Relaxed structures from a DFT study of Mo at the Σ5 (310)[001] symmetric tilt grain boundary in fcc Cu

They can include metastable forms and reference structures, such as a clean host or a free molecule. Learned potentials proposed many of the starting structures, and made any amorphous part.

A slab (Cu159Mo, net moment 3.7 μB), relaxed in r2SCAN with the first 24 atoms held:
160
Lattice="7.1513 5.6536 0 -7.1513 5.6536 0 0 0 35.08" pbc="T T F"
Cu -0.896 1.426 16.55
Cu -4.472 7.081 16.55
Cu -0.896 7.08 16.55
Cu 2.679 7.08 16.55
Cu -2.684 3.153 16.962
Cu 0.891 3.153 16.962
Cu -2.684 8.807 16.962
Cu 0.891 8.807 16.962
Cu 0.891 0.918 18.105
Cu -4.472 4.739 18.09
Cu -0.896 4.739 18.09
Cu 2.679 4.74 18.09
Cu -2.684 6.572 18.105
Cu 0.891 6.572 18.105
Cu 4.467 6.572 18.105
Cu -0.896 10.393 18.09
Cu -2.684 3.146 19.253
Cu 0.891 3.147 19.253
Cu -2.684 8.8 19.253
Cu 0.891 8.8 19.253
Cu -0.896 1.416 19.671
Cu -4.472 7.071 19.671
Cu -0.896 7.07 19.671
Cu 2.679 7.07 19.671
Cu -4.529 4.791 6.449
Cu -0.832 4.793 6.451
Cu 2.647 4.878 6.49
Cu -0.854 10.532 6.49
Mo -2.683 6.64 6.724
Cu 0.931 0.875 6.977
Cu 0.862 6.529 6.979
Cu 4.472 6.508 6.997
Cu -0.882 2.533 7.479
Cu 2.602 2.618 7.503
Cu 2.674 8.187 7.479
Cu -0.811 8.271 7.502
Cu -2.68 4.224 7.957
Cu 4.472 4.203 7.973
Cu 0.872 4.253 8.055
Cu 0.92 9.906 8.055
Cu -4.45 5.985 8.617
Cu -0.911 5.986 8.617
Cu 2.68 5.973 8.632
Cu 6.263 5.972 8.631
Cu 0.884 2.019 9.205
Cu -2.681 7.688 9.181
Cu 0.906 7.673 9.205
Cu 4.472 7.673 9.188
Cu -4.455 3.706 9.747
Cu -0.907 3.707 9.747
Cu 2.683 3.716 9.767
Cu -0.892 9.369 9.765
Cu -6.251 5.393 10.32
Cu -2.682 5.391 10.296
Cu 0.89 5.395 10.32
Cu 4.471 5.387 10.305
Cu -0.897 1.432 10.887
Cu -4.466 7.092 10.88
Cu -0.896 7.091 10.88
Cu 2.688 7.085 10.886
Cu -2.681 3.131 11.452
Cu 0.889 3.135 11.457
Cu -2.681 8.785 11.459
Cu 0.899 8.786 11.456
Cu -4.464 4.827 12.014
Cu -0.899 4.828 12.014
Cu 2.685 4.828 12.024
Cu -0.896 10.481 12.024
Cu 0.896 0.864 12.578
Cu -2.682 6.515 12.574
Cu 0.892 6.517 12.578
Cu 4.47 6.515 12.58
Cu -0.896 2.563 13.146
Cu 2.68 2.563 13.144
Cu -0.893 8.217 13.144
Cu 2.684 8.216 13.146
Cu -2.683 4.261 13.72
Cu 0.89 4.263 13.718
Cu 4.468 4.261 13.724
Cu 0.896 9.916 13.718
Cu -4.47 5.954 14.284
Cu -0.897 5.955 14.284
Cu 2.679 5.955 14.286
Cu 6.257 5.954 14.286
Cu 0.892 1.977 14.824
Cu -2.683 7.631 14.823
Cu 0.892 7.631 14.824
Cu 4.468 7.63 14.826
Cu -4.472 3.718 15.405
Cu -0.897 3.718 15.405
Cu 2.678 3.718 15.404
Cu -0.894 9.371 15.404
Cu -6.258 5.379 16.006
Cu -2.684 5.38 16.007
Cu 0.891 5.379 16.006
Cu 4.468 5.379 16.007
Cu -6.26 5.373 20.2
Cu -2.685 5.373 20.2
Cu 0.891 5.373 20.2
Cu 4.467 5.373 20.2
Cu -4.472 3.713 20.801
Cu -0.897 3.713 20.801
Cu 2.679 3.713 20.801
Cu -0.896 9.367 20.802
Cu 0.892 1.97 21.392
Cu -2.683 7.624 21.393
Cu 0.892 7.623 21.393
Cu 4.468 7.623 21.392
Cu -4.47 5.945 21.932
Cu -0.894 5.944 21.932
Cu 2.682 5.945 21.932
Cu 6.257 5.945 21.932
Cu -2.682 4.255 22.488
Cu 0.894 4.255 22.488
Cu 4.469 4.256 22.488
Cu 0.894 9.909 22.488
Cu -0.894 2.56 23.067
Cu 2.682 2.56 23.067
Cu -0.894 8.214 23.067
Cu 2.682 8.214 23.067
Cu 0.894 0.86 23.637
Cu -2.682 6.513 23.637
Cu 0.894 6.513 23.637
Cu 4.469 6.513 23.637
Cu -4.47 4.822 24.196
Cu -0.895 4.822 24.196
Cu 2.681 4.822 24.195
Cu -0.894 10.476 24.195
Cu -2.682 3.127 24.762
Cu 0.893 3.127 24.762
Cu -2.682 8.781 24.762
Cu 0.894 8.781 24.762
Cu -0.894 1.441 25.332
Cu -4.469 7.095 25.332
Cu -0.894 7.095 25.333
Cu 2.682 7.095 25.333
Cu -6.257 5.412 25.892
Cu -2.682 5.412 25.892
Cu 0.894 5.412 25.892
Cu 4.47 5.412 25.892
Cu -4.468 3.712 26.442
Cu -0.892 3.712 26.442
Cu 2.683 3.712 26.442
Cu -0.892 9.366 26.442
Cu 0.896 1.958 27.067
Cu -2.679 7.611 27.067
Cu 0.897 7.611 27.067
Cu 4.472 7.611 27.067
Cu -4.468 5.945 27.606
Cu -0.892 5.944 27.607
Cu 2.684 5.944 27.607
Cu 6.259 5.944 27.607
Cu -2.679 4.256 28.079
Cu 0.896 4.256 28.079
Cu 4.472 4.256 28.079
Cu 0.896 9.91 28.079
Cu -0.892 2.604 28.581
Cu 2.684 2.603 28.581
Cu -0.892 8.257 28.581
Cu 2.684 8.257 28.581
